Relaxed crystal structures

AgCuZnSiSe4 (I-4), relaxed in r2SCAN:
{"group": "I-4", "cell": {"a": 5.587, "c": 11.574}, "sites": [["Ag", "2a", 0, 0, 0], ["Cu", "2b", 0, 0, 0.5], ["Zn", "2c", 0, 0.5, 0.25], ["Si", "2d", 0, 0.5, 0.75], ["Se", "8g", 0.2197, 0.2492, 0.6326]]}
